Relaxed point defects in ZrCaCu2O4 (Pbcm)

Each is one defect in a periodic cell, named by the atoms that it adds and removes. Nearby atoms may have rearranged, and its site needn't be the most stable one. Unless it was free, the lattice is the bulk crystal's, which may come from another functional.

O in place of one Cu atom (Ca16Cu31O65Zr16, charge +1), loosely relaxed in r2SCAN:
128
Lattice="-6.8973 0 11.449 -6.8973 0 -11.449 -6.8973 -11.6773 0" pbc="T T T"
Ca -11.227 -7.295 -11.347
Cu -14.467 -11.334 -8.59
Cu -11.481 -5.179 -8.577
Cu -9.236 -2.349 -8.585
O -14.484 -11.279 -6.765
O -11.365 -11.086 -6.792
O -9.246 -8.157 -6.774
O -7.575 -5.432 -6.76
O -11.347 -5.232 -6.777
O -6.143 -2.518 -6.751
O -9.26 -2.316 -6.782
O -13 -8.331 -6.586
Ca -16.356 -10.218 -5.734
Zr -12.88 -10.163 -5.748
Zr -14.565 -7.321 -5.731
Ca -11.155 -7.301 -5.701
Zr -12.882 -4.376 -5.737
Ca -9.457 -4.368 -5.721
Ca -11.157 -1.456 -5.729
Zr -7.732 -1.44 -5.709
O -14.544 -9.197 -4.665
O -9.233 -6.427 -4.666
O -13.027 -6.197 -4.666
O -11.36 -3.506 -4.666
O -7.589 -3.325 -4.68
O -9.276 -0.59 -4.659
O -6.154 -0.41 -4.677
O -11.321 -9.391 -4.645
Cu -11.453 -9.349 -2.854
Cu -14.516 -9.183 -2.854
Cu -7.539 -9.157 -2.868
Cu -9.238 -6.408 -2.871
Cu -6.174 -6.267 -2.863
Cu -13.119 -6.204 -2.851
Cu -11.453 -3.494 -2.864
Cu -4.558 -3.495 -2.86
Cu -7.572 -3.317 -2.857
Cu -9.236 -0.573 -2.856
Cu -2.33 -0.589 -2.86
Cu -6.257 -0.411 -2.861
O -7.635 -9.159 -1.05
O -16.261 -6.468 -1.054
O -9.405 -6.388 -1.077
O -11.417 -3.507 -1.056
O -4.543 -3.521 -1.057
O -2.41 -0.609 -1.054
O -18.357 -9.298 -1.027
O -11.428 -9.339 -1.047
O -14.553 -9.17 -1.027
O -6.167 -6.258 -1.028
O -13.098 -6.248 -1.025
O -14.55 -3.322 -1.033
O -7.657 -3.33 -1.029
O -9.342 -0.584 -1.049
O -13.09 -0.455 -1.04
O -6.198 -0.399 -1.033
Zr -7.849 -7.243 -0.137
Ca -16.43 -10.21 0.018
Zr -12.947 -10.217 0.006
Ca -9.525 -10.22 -0.017
Zr -14.712 -7.301 -0.011
Ca -11.244 -7.295 0.047
Zr -12.947 -4.378 -0.016
Ca -9.538 -4.358 0.041
Zr -6.05 -4.368 0.03
Ca -2.635 -4.393 -0.031
Ca -11.218 -1.474 0.039
Zr -7.802 -1.453 -0.025
Ca -4.327 -1.461 -0.015
Zr -0.921 -1.485 0.05
O -14.546 -11.276 1.037
O -7.652 -11.281 1.028
O -13.111 -8.356 1.039
O -9.293 -8.147 1.02
O -7.659 -5.457 1.02
O -14.552 -5.439 1.03
O -13.1 -2.526 1.045
O -6.199 -2.509 1.036
O -18.351 -11.068 1.052
O -11.412 -11.082 1.055
O -6.347 -8.396 1.087
O -16.211 -8.167 1.078
O -11.437 -5.227 1.07
O -4.52 -5.224 1.07
O -2.456 -2.354 1.059
O -9.31 -2.305 1.069
O -6.863 -8.382 2.444
Cu -8.796 -8.253 2.778
Cu -14.435 -11.262 2.863
Cu -18.353 -11.119 2.859
Cu -11.454 -11.099 2.859
Cu -13.171 -8.354 2.864
Cu -16.043 -8.182 2.875
Cu -14.441 -5.437 2.86
Cu -7.566 -5.359 2.859
Cu -11.492 -5.197 2.871
Cu -6.225 -2.562 2.864
Cu -13.14 -2.501 2.872
Cu -9.235 -2.34 2.871
O -9.159 -8.177 4.57
O -14.473 -11.275 4.689
O -11.367 -11.071 4.662
O -13.026 -8.362 4.684
O -7.588 -5.424 4.689
O -11.358 -5.229 4.669
O -6.14 -2.505 4.688
O -9.273 -2.332 4.675
Ca -16.362 -10.224 5.706
Zr -12.878 -10.219 5.746
Zr -14.617 -7.292 5.718
Ca -11.125 -7.312 5.661
Zr -12.877 -4.373 5.745
Zr -7.752 -1.463 5.722
Ca -11.173 -1.445 5.738
Ca -9.454 -4.398 5.755
O -11.355 -9.339 6.793
O -14.485 -9.163 6.759
O -9.27 -6.488 6.781
O -13 -6.255 6.758
O -11.351 -3.511 6.792
O -7.586 -3.314 6.765
O -9.262 -0.592 6.787
O -6.138 -0.409 6.76
Cu -11.481 -9.287 8.601
Cu -9.276 -6.491 8.584
Cu -7.539 -3.31 8.588
Cu -6.225 -0.473 8.58
Zr -12.962 -10.301 11.379

O in place of one Cu atom (Ca16Cu31O65Zr16, charge -1), relaxed in r2SCAN:
128
Lattice="-6.8973 0 11.449 -6.8973 0 -11.449 -6.8973 -11.6773 0" pbc="T T T"
Ca -9.487 -4.367 -11.416
Zr -12.95 -10.183 -11.299
Cu -14.516 -11.426 -8.581
Cu -11.425 -5.204 -8.597
Cu -9.225 -2.316 -8.587
O -14.521 -11.285 -6.759
O -11.383 -11.103 -6.766
O -9.273 -8.159 -6.787
O -11.383 -5.23 -6.788
O -6.161 -2.511 -6.758
O -9.289 -2.324 -6.778
O -13.063 -8.349 -6.682
O -7.622 -5.446 -6.747
Zr -12.922 -10.159 -5.774
Zr -14.633 -7.341 -5.796
Ca -9.499 -10.217 -5.726
Ca -11.198 -7.306 -5.744
Zr -7.771 -7.306 -5.698
Zr -12.911 -4.388 -5.727
Ca -9.491 -4.38 -5.721
Ca -11.189 -1.464 -5.722
Ca -4.305 -1.451 -5.688
Zr -7.762 -1.448 -5.706
O -11.372 -9.368 -4.669
O -14.56 -9.185 -4.679
O -9.294 -6.435 -4.652
O -13.063 -6.228 -4.695
O -11.39 -3.515 -4.667
O -7.614 -3.336 -4.69
O -9.306 -0.599 -4.662
O -6.184 -0.403 -4.682
Cu -11.413 -9.406 -2.869
Cu -14.502 -9.196 -2.856
Cu -13.129 -6.172 -2.869
Cu -6.284 -6.212 -2.856
Cu -11.455 -3.5 -2.862
Cu -4.556 -3.501 -2.858
Cu -7.55 -3.357 -2.862
Cu -9.24 -0.571 -2.857
Cu -2.345 -0.569 -2.864
Cu -6.241 -0.396 -2.861
Cu -7.556 -9.161 -2.8
Cu -9.152 -6.426 -2.845
O -11.392 -9.393 -1.067
O -16.111 -6.381 -1.079
O -11.391 -3.509 -1.055
O -4.489 -3.513 -1.052
O -2.432 -0.578 -1.064
O -18.312 -9.404 -1.046
O -14.524 -9.151 -1.022
O -7.607 -9.131 -0.959
O -9.207 -6.464 -1.033
O -13.079 -6.207 -1.043
O -6.218 -6.221 -1.033
O -14.517 -3.352 -1.043
O -7.623 -3.317 -1.034
O -9.294 -0.583 -1.049
O -6.181 -0.406 -1.029
O -13.076 -0.335 -1.011
Ca -11.204 -7.281 -0.127
Ca -16.411 -10.203 0.02
Zr -12.919 -10.22 -0.003
Zr -14.647 -7.285 0.032
Zr -12.908 -4.364 0.026
Ca -9.488 -4.391 -0.017
Zr -6.016 -4.399 -0.004
Zr -7.782 -1.465 0.009
Ca -4.304 -1.461 0.01
Ca -11.203 -1.44 -0.018
Ca -9.503 -10.213 0.056
Zr -7.784 -7.34 0.183
O -7.672 -11.377 1.044
O -14.529 -11.269 1.04
O -13.045 -8.343 1.028
O -16.213 -8.112 1.036
O -5.865 -8.114 1.012
O -11.385 -5.26 1.047
O -4.483 -5.257 1.039
O -13.069 -2.498 1.027
O -6.179 -2.517 1.038
O -18.283 -11.091 1.094
O -11.411 -11.092 1.068
O -9.482 -8.118 1.057
O -14.507 -5.423 1.055
O -7.631 -5.409 1.064
O -9.312 -2.33 1.058
O -2.392 -2.314 1.05
O -6.942 -8.869 1.65
Cu -14.477 -11.276 2.866
Cu -18.31 -11.179 2.888
Cu -11.457 -11.097 2.87
Cu -13.077 -8.334 2.864
Cu -9.45 -8.155 2.864
Cu -16.095 -8.112 2.851
Cu -14.466 -5.467 2.876
Cu -11.429 -5.31 2.857
Cu -7.589 -5.313 2.876
Cu -6.242 -2.54 2.865
Cu -13.124 -2.439 2.86
Cu -9.241 -2.345 2.866
O -14.52 -11.273 4.695
O -11.409 -11.088 4.675
O -13.062 -8.358 4.702
O -9.319 -8.168 4.661
O -7.621 -5.417 4.691
O -11.389 -5.263 4.665
O -6.168 -2.508 4.693
O -9.302 -2.327 4.676
Zr -12.92 -10.218 5.745
Ca -9.497 -10.222 5.714
Zr -12.909 -4.38 5.71
Ca -9.493 -4.398 5.734
Zr -7.774 -1.465 5.724
Ca -11.173 -7.3 5.772
O -11.392 -9.371 6.794
O -14.518 -9.164 6.804
O -9.262 -6.44 6.777
O -13.064 -6.237 6.766
O -11.394 -3.527 6.785
O -7.623 -3.325 6.755
O -9.286 -0.594 6.783
O -6.172 -0.407 6.77
Cu -11.491 -9.431 8.599
Cu -9.157 -6.363 8.569
Cu -7.568 -3.399 8.581
Cu -6.216 -0.327 8.602
Ca -11.134 -7.25 11.22
Zr -7.783 -1.461 11.389

O in place of one Cu atom (Ca16Cu31O65Zr16, charge -3), loosely relaxed in r2SCAN:
128
Lattice="-6.8973 0 11.449 -6.8973 0 -11.449 -6.8973 -11.6773 0" pbc="T T T"
Ca -11.209 -7.303 -11.438
Cu -14.518 -11.4 -8.585
Cu -11.394 -5.16 -8.584
Cu -9.163 -2.377 -8.588
O -14.533 -11.309 -6.759
O -11.38 -11.113 -6.79
O -12.981 -8.398 -6.781
O -9.25 -8.115 -6.772
O -11.35 -5.213 -6.772
O -6.147 -2.538 -6.765
O -9.262 -2.367 -6.783
O -7.616 -5.472 -6.741
Zr -12.939 -10.145 -5.766
Ca -11.178 -1.468 -5.779
Ca -11.209 -7.302 -5.736
Zr -12.903 -4.404 -5.678
Ca -9.478 -4.397 -5.668
Zr -7.743 -1.464 -5.72
Ca -16.39 -10.24 -5.584
Zr -7.765 -7.314 -5.616
O -14.522 -9.176 -4.784
O -13.063 -6.249 -4.791
O -11.348 -9.369 -4.711
O -11.35 -3.474 -4.657
O -7.591 -3.354 -4.698
O -9.295 -0.672 -4.651
O -6.169 -0.433 -4.684
O -9.271 -6.46 -4.534
Cu -14.502 -9.088 -2.953
Cu -13.177 -6.303 -2.958
Cu -11.455 -9.369 -2.922
Cu -11.452 -3.476 -2.86
Cu -4.553 -3.474 -2.866
Cu -7.517 -3.3 -2.876
Cu -2.325 -0.641 -2.879
Cu -6.216 -0.462 -2.859
Cu -7.599 -9.101 -2.775
Cu -6.278 -6.302 -2.771
Cu -9.224 -0.643 -2.848
Cu -9.063 -6.545 -2.691
O -16.168 -6.462 -1.193
O -11.435 -9.387 -1.128
O -14.515 -9.176 -1.097
O -13.058 -6.231 -1.107
O -11.402 -3.531 -1.058
O -4.447 -3.476 -1.07
O -7.587 -3.271 -1.064
O -2.397 -0.675 -1.077
O -18.245 -9.373 -1.015
O -14.486 -3.359 -1.025
O -9.275 -0.594 -1.043
O -13.061 -0.439 -1.043
O -6.155 -0.404 -1.027
O -7.624 -9.19 -0.946
O -9.129 -6.52 -0.86
O -6.159 -6.25 -0.939
Ca -9.49 -10.245 -0.142
Zr -14.66 -7.314 -0.112
Ca -11.149 -7.316 -0.118
Ca -9.46 -4.399 -0.101
Zr -6.001 -4.408 -0.053
Ca -16.391 -10.22 0.034
Zr -12.902 -10.212 0.014
Zr -6.045 -10.15 0.039
Zr -12.894 -4.416 0.03
Zr -14.638 -1.465 -0.011
Ca -11.183 -1.457 -0.004
Zr -7.746 -1.47 0.033
Ca -4.278 -1.47 0.052
Zr -7.792 -7.308 0.748
O -14.512 -11.252 1.041
O -7.634 -11.315 1.036
O -11.373 -11.068 1.045
O -13.057 -8.343 1.005
O -16.145 -8.119 1.043
O -14.51 -5.475 1.019
O -11.36 -5.287 1.047
O -7.615 -5.181 1.03
O -13.044 -2.544 1.034
O -6.149 -2.487 1.026
O -9.285 -2.349 1.047
O -18.274 -11.119 1.061
O -9.527 -8.366 1.064
O -6.085 -8.403 1.052
O -4.454 -5.215 1.052
O -2.361 -2.369 1.055
Cu -18.307 -11.167 2.859
Cu -14.465 -11.204 2.864
Cu -11.331 -10.878 2.861
Cu -9.784 -8.521 2.862
Cu -12.981 -8.348 2.859
Cu -16.082 -8.104 2.86
O -7.884 -7.137 2.861
Cu -14.472 -5.501 2.864
Cu -11.409 -5.334 2.863
Cu -7.575 -4.965 2.862
Cu -6.277 -2.621 2.861
Cu -13.137 -2.499 2.859
Cu -9.159 -2.449 2.861
O -14.513 -11.251 4.686
O -11.374 -11.064 4.678
O -9.527 -8.36 4.659
O -13.059 -8.34 4.713
O -11.363 -5.282 4.679
O -7.62 -5.184 4.693
O -6.15 -2.484 4.695
O -9.288 -2.345 4.674
Zr -7.791 -7.308 4.987
Ca -16.394 -10.215 5.687
Zr -12.903 -10.206 5.709
Zr -12.898 -4.408 5.694
Ca -11.187 -1.452 5.725
Zr -7.749 -1.471 5.692
Ca -11.153 -7.314 5.839
Ca -9.461 -4.395 5.822
O -9.133 -6.518 6.584
O -6.157 -0.401 6.748
O -14.517 -9.175 6.819
O -13.061 -6.226 6.828
O -11.403 -3.526 6.78
O -7.591 -3.27 6.79
O -9.277 -0.59 6.764
O -11.437 -9.382 6.851
Cu -9.065 -6.539 8.415
Cu -11.459 -9.369 8.646
Cu -7.52 -3.311 8.602
Cu -6.214 -0.462 8.58
Ca -9.477 -4.403 11.394

O in place of one Cu atom (Ca16Cu31O65Zr16, charge -2, atomic moments summing to 1 μB), loosely relaxed in r2SCAN:
128
Lattice="-6.8973 0 11.449 -6.8973 0 -11.449 -6.8973 -11.6773 0" pbc="T T T"
Ca -11.204 -7.306 -11.415
Cu -14.527 -11.378 -8.587
Cu -11.398 -5.159 -8.587
Cu -9.168 -2.376 -8.587
O -14.539 -11.301 -6.759
O -11.376 -11.113 -6.79
O -12.996 -8.389 -6.794
O -9.24 -8.131 -6.772
O -11.365 -5.209 -6.775
O -6.142 -2.534 -6.76
O -9.259 -2.362 -6.784
O -7.615 -5.475 -6.743
Zr -12.932 -10.146 -5.787
Ca -11.205 -7.306 -5.761
Ca -11.175 -1.473 -5.784
Ca -9.477 -4.394 -5.683
Zr -7.741 -1.463 -5.719
Ca -16.386 -10.244 -5.562
Zr -7.764 -7.311 -5.618
Zr -12.896 -4.407 -5.647
O -14.516 -9.123 -4.789
O -13.088 -6.282 -4.788
O -11.357 -9.362 -4.718
O -11.345 -3.478 -4.652
O -7.591 -3.353 -4.698
O -9.297 -0.677 -4.651
O -6.171 -0.416 -4.687
O -9.282 -6.455 -4.555
Cu -14.492 -9.074 -2.952
Cu -11.464 -9.356 -2.929
Cu -13.176 -6.318 -2.949
Cu -11.45 -3.482 -2.855
Cu -4.553 -3.482 -2.871
Cu -7.522 -3.314 -2.875
Cu -2.322 -0.654 -2.875
Cu -6.208 -0.453 -2.86
Cu -7.597 -9.074 -2.774
Cu -6.278 -6.318 -2.776
Cu -9.218 -0.653 -2.849
Cu -9.095 -6.512 -2.717
O -16.178 -6.457 -1.173
O -11.437 -9.38 -1.131
O -14.51 -9.177 -1.098
O -13.056 -6.233 -1.102
O -11.397 -3.53 -1.054
O -4.447 -3.479 -1.074
O -7.593 -3.282 -1.061
O -2.398 -0.679 -1.073
O -18.255 -9.364 -1.01
O -14.487 -3.353 -1.027
O -9.27 -0.601 -1.044
O -13.067 -0.417 -1.04
O -6.15 -0.413 -1.024
O -7.618 -9.125 -0.937
O -9.148 -6.51 -0.894
O -6.189 -6.283 -0.938
Ca -9.489 -10.245 -0.165
Zr -14.662 -7.312 -0.108
Ca -11.159 -7.315 -0.103
Ca -9.466 -4.396 -0.082
Zr -5.997 -4.408 -0.079
Ca -16.391 -10.22 0.022
Zr -12.904 -10.213 0.003
Zr -12.899 -4.408 0.025
Zr -14.635 -1.464 -0.006
Ca -11.187 -1.452 -0.011
Zr -7.747 -1.47 0.027
Zr -6.036 -10.147 0.06
Ca -4.277 -1.475 0.058
Zr -7.775 -7.314 0.577
O -14.509 -11.258 1.039
O -7.641 -11.302 1.033
O -11.368 -11.058 1.048
O -9.488 -8.364 1.043
O -13.06 -8.347 1.011
O -16.138 -8.132 1.046
O -14.511 -5.475 1.017
O -11.366 -5.281 1.048
O -7.6 -5.221 1.025
O -4.468 -5.21 1.049
O -13.039 -2.536 1.036
O -6.155 -2.518 1.034
O -18.273 -11.113 1.063
O -6.099 -8.389 1.066
O -2.36 -2.363 1.058
O -9.286 -2.348 1.051
Cu -18.304 -11.168 2.861
Cu -14.463 -11.208 2.862
Cu -11.36 -10.95 2.862
Cu -9.536 -8.432 2.861
Cu -13.078 -8.343 2.861
Cu -16.043 -8.143 2.862
O -8.034 -7.082 2.859
Cu -14.468 -5.501 2.862
Cu -11.442 -5.288 2.862
Cu -7.55 -5.136 2.86
Cu -6.251 -2.618 2.862
Cu -13.101 -2.501 2.862
Cu -9.194 -2.415 2.86
O -14.509 -11.258 4.686
O -11.368 -11.057 4.675
O -9.487 -8.362 4.678
O -13.061 -8.346 4.709
O -11.366 -5.28 4.676
O -7.601 -5.222 4.696
O -6.155 -2.516 4.69
O -9.287 -2.348 4.669
Zr -7.774 -7.313 5.147
Ca -16.392 -10.22 5.7
Zr -12.904 -10.211 5.72
Zr -12.901 -4.407 5.698
Ca -11.187 -1.452 5.734
Zr -7.75 -1.47 5.696
Ca -11.16 -7.315 5.823
Ca -9.466 -4.394 5.803
O -9.149 -6.509 6.614
O -6.152 -0.411 6.746
O -14.511 -9.176 6.821
O -13.057 -6.231 6.825
O -11.399 -3.53 6.776
O -7.594 -3.282 6.785
O -9.272 -0.6 6.768
O -11.437 -9.377 6.852
Cu -9.095 -6.512 8.438
Cu -11.466 -9.353 8.65
Cu -7.522 -3.316 8.599
Cu -6.207 -0.451 8.583
Ca -9.476 -4.396 11.405

O in place of one Zr atom (Ca16Cu32O65Zr15, charge -2), loosely relaxed in r2SCAN:
128
Lattice="-6.8973 0 11.449 -6.8973 0 -11.449 -6.8973 -11.6773 0" pbc="T T T"
Ca -11.267 -7.38 -11.322
Cu -11.628 -10.812 -8.689
Cu -9.236 -2.416 -8.651
Cu -11.452 -5.274 -8.577
Cu -14.58 -11.369 -8.524
Cu -13.105 -8.116 -8.465
O -11.486 -11.038 -6.882
O -9.333 -8.105 -6.776
O -7.633 -5.436 -6.751
O -11.409 -5.265 -6.76
O -6.19 -2.525 -6.773
O -9.29 -2.344 -6.829
O -14.567 -11.245 -6.697
O -13.056 -8.336 -6.661
Zr -7.798 -1.468 -5.757
Zr -12.945 -10.219 -5.692
Zr -7.795 -7.29 -5.695
Ca -9.51 -4.378 -5.729
Ca -16.428 -10.221 -5.62
Ca -11.208 -7.292 -5.63
O -11.372 -9.403 -4.668
O -14.543 -9.156 -4.671
O -13.103 -6.226 -4.677
O -11.409 -3.494 -4.69
O -7.635 -3.322 -4.702
O -9.336 -0.651 -4.677
O -6.166 -0.425 -4.709
O -9.29 -6.412 -4.626
Cu -11.401 -9.407 -2.86
Cu -14.415 -9.153 -2.855
Cu -7.677 -9.056 -2.928
Cu -13.168 -6.238 -2.854
Cu -6.255 -6.2 -2.851
Cu -11.454 -3.485 -2.873
Cu -4.567 -3.482 -2.879
Cu -7.548 -3.322 -2.87
Cu -9.243 -0.579 -2.871
Cu -2.394 -0.568 -2.922
Cu -6.185 -0.402 -2.875
Cu -9.238 -6.339 -2.803
O -7.793 -8.912 -1.154
O -13.146 -0.898 -1.239
O -11.309 -9.357 -1.059
O -16.225 -6.551 -1.051
O -11.372 -3.518 -1.067
O -4.518 -3.512 -1.08
O -9.252 -0.555 -1.074
O -2.419 -0.603 -1.116
O -18.186 -9.483 -0.969
O -14.429 -9.16 -1.036
O -13.059 -6.273 -1.034
O -9.33 -6.303 -1.003
O -6.147 -6.206 -1.035
O -14.541 -3.481 -1.044
O -7.617 -3.288 -1.045
O -6.13 -0.39 -1.049
Ca -11.266 -1.377 -0.135
O -19.08 -10.206 -0.006
Ca -16.202 -10.217 0.001
Zr -12.798 -10.22 0
Ca -9.302 -10.22 -0.005
Zr -14.639 -7.294 0.007
Ca -11.141 -7.28 -0.003
Zr -7.756 -7.322 0.029
Zr -12.917 -4.358 -0.03
Zr -6.021 -4.402 0.028
Zr -7.738 -1.462 -0.015
Ca -4.245 -1.476 -0.002
Ca -9.513 -4.329 0.063
O -14.429 -11.276 1.035
O -18.195 -10.947 0.956
O -13.029 -8.367 1.041
O -14.513 -5.471 1.042
O -7.644 -5.276 1.044
O -13.044 -2.553 1.032
O -6.162 -2.486 1.029
O -2.434 -2.454 0.998
O -9.327 -2.2 1.045
O -11.308 -11.078 1.059
O -16.153 -8.198 1.069
O -9.317 -8.16 1.113
O -11.415 -5.248 1.079
O -4.475 -5.24 1.065
O -7.799 -11.52 1.152
O -6.248 -7.853 1.237
Cu -13.153 -2.557 2.848
Cu -6.271 -2.521 2.85
Cu -9.235 -2.286 2.845
Cu -14.418 -11.282 2.854
Cu -11.403 -11.026 2.86
Cu -13.085 -8.352 2.867
Cu -16.144 -8.178 2.866
Cu -9.287 -8.193 2.92
Cu -14.436 -5.437 2.867
Cu -7.561 -5.363 2.861
Cu -11.462 -5.277 2.878
O -9.306 -2.334 4.649
O -14.544 -11.28 4.67
O -11.374 -11.033 4.668
O -13.062 -8.33 4.7
O -9.348 -8.193 4.732
O -7.646 -5.434 4.694
O -11.403 -5.272 4.692
O -6.206 -2.531 4.674
Ca -16.429 -10.214 5.612
Ca -4.31 -1.468 5.628
Ca -11.219 -1.447 5.641
Zr -12.947 -10.213 5.687
Zr -7.802 -7.29 5.707
Zr -12.925 -4.378 5.724
Ca -9.513 -4.377 5.72
Zr -6.035 -4.378 5.723
Zr -7.801 -1.468 5.743
Ca -11.219 -7.311 5.801
O -14.57 -9.19 6.694
O -9.351 -0.564 6.714
O -6.16 -0.418 6.657
O -9.309 -6.418 6.795
O -13.086 -6.231 6.769
O -11.403 -3.485 6.755
O -7.648 -3.325 6.754
O -11.484 -9.398 6.871
Cu -6.213 -0.634 8.462
Cu -9.24 -6.463 8.598
Cu -7.562 -3.397 8.587
Cu -11.619 -9.623 8.676
Ca -9.514 -4.429 11.385
Zr -7.755 -1.433 11.419

O in place of one Zr atom (Ca16Cu32O65Zr15, charge -4), loosely relaxed in r2SCAN:
128
Lattice="-6.8973 0 11.449 -6.8973 0 -11.449 -6.8973 -11.6773 0" pbc="T T T"
Ca -11.294 -7.451 -11.385
Cu -11.539 -5.314 -8.582
Cu -9.248 -2.346 -8.598
Cu -14.621 -11.428 -8.515
Cu -13.17 -8.051 -8.446
O -11.434 -5.252 -6.77
O -9.35 -2.338 -6.781
O -14.515 -11.242 -6.705
O -9.345 -8.141 -6.722
O -7.65 -5.442 -6.746
O -6.191 -2.514 -6.744
O -11.474 -11.046 -6.639
O -13.086 -8.364 -6.647
Zr -7.812 -1.449 -5.776
Ca -9.545 -10.205 -5.7
Ca -11.229 -7.283 -5.68
Zr -7.81 -7.297 -5.668
Ca -9.53 -4.377 -5.742
Zr -6.054 -4.376 -5.721
Ca -4.333 -1.455 -5.713
Zr -12.953 -10.212 -5.584
O -14.625 -9.156 -4.671
O -9.334 -6.391 -4.662
O -13.117 -6.223 -4.688
O -11.437 -3.526 -4.684
O -7.656 -3.32 -4.709
O -9.327 -0.586 -4.708
O -6.218 -0.454 -4.663
O -11.403 -9.301 -4.594
Cu -7.755 -9.024 -2.932
Cu -13.165 -6.242 -2.861
Cu -6.267 -6.228 -2.865
Cu -11.542 -3.493 -2.871
Cu -4.582 -3.518 -2.862
Cu -7.545 -3.321 -2.875
Cu -9.213 -0.555 -2.902
Cu -2.391 -0.644 -2.861
Cu -11.402 -9.327 -2.796
Cu -14.604 -9.169 -2.842
Cu -9.239 -6.407 -2.85
Cu -6.228 -0.464 -2.844
O -17.295 -8.883 -1.451
O -7.895 -8.956 -1.166
O -13.171 -0.858 -1.186
O -16.183 -6.406 -1.068
O -9.361 -6.342 -1.055
O -6.188 -6.221 -1.055
O -11.424 -3.52 -1.072
O -4.523 -3.542 -1.064
O -7.612 -3.301 -1.058
O -9.242 -0.601 -1.109
O -2.456 -0.631 -1.071
O -11.338 -9.372 -1.012
O -14.44 -9.189 -1.023
O -13.07 -6.273 -1.044
O -14.588 -3.466 -1.032
O -6.14 -0.415 -1.031
O -18.415 -9.596 -0.702
Ca -11.269 -1.338 -0.059
Zr -12.87 -10.238 0.013
Ca -9.362 -10.231 0.022
Zr -7.77 -7.359 -0.007
Zr -14.707 -7.324 -0.049
Ca -11.181 -7.293 -0.013
Zr -12.96 -4.367 -0.027
Ca -9.536 -4.357 -0.017
Zr -6.058 -4.414 0.029
Ca -2.636 -4.434 0.027
Zr -7.805 -1.469 0.027
Ca -4.284 -1.496 0.012
Zr -0.866 -1.43 0.008
Ca -16.412 -10.254 0.131
O -14.431 -11.304 1.05
O -13.054 -8.365 1.033
O -14.512 -5.492 1.049
O -7.689 -5.312 1.023
O -6.169 -2.518 1.044
O -9.278 -2.374 1.04
O -11.346 -11.11 1.058
O -16.149 -8.121 1.129
O -9.36 -8.146 1.084
O -11.429 -5.251 1.057
O -4.53 -5.273 1.068
O -13.096 -2.579 1.061
O -2.464 -2.44 1.056
O -7.853 -11.504 1.166
O -6.307 -7.884 1.241
O -17.575 -11.562 1.418
Cu -11.414 -11.166 2.848
Cu -13.126 -8.281 2.848
Cu -7.585 -5.434 2.846
Cu -9.331 -2.19 2.848
Cu -14.566 -11.348 2.862
Cu -16.136 -8.118 2.924
Cu -9.291 -8.106 2.872
Cu -14.465 -5.5 2.868
Cu -11.503 -5.274 2.853
Cu -13.17 -2.515 2.873
Cu -6.266 -2.511 2.864
Cu -17.97 -11.333 3.083
O -11.415 -11.146 4.642
O -14.601 -11.283 4.689
O -13.117 -8.314 4.669
O -9.339 -8.144 4.676
O -7.669 -5.432 4.689
O -11.429 -5.23 4.661
O -6.21 -2.513 4.697
O -9.337 -2.309 4.672
Zr -12.961 -10.225 5.617
Ca -9.533 -10.228 5.649
Ca -11.236 -7.285 5.689
Zr -7.815 -7.296 5.728
Ca -9.532 -4.367 5.699
Zr -6.07 -4.376 5.707
Zr -7.821 -1.462 5.747
Ca -4.332 -1.465 5.747
O -11.451 -9.367 6.646
O -14.526 -9.191 6.706
O -6.2 -0.38 6.699
O -9.346 -6.414 6.762
O -13.083 -6.239 6.754
O -11.419 -3.519 6.775
O -7.671 -3.336 6.753
O -9.344 -0.589 6.781
Cu -10.911 -9.111 8.316
Cu -6.269 -0.684 8.501
Cu -9.287 -6.483 8.578
Cu -7.594 -3.357 8.594
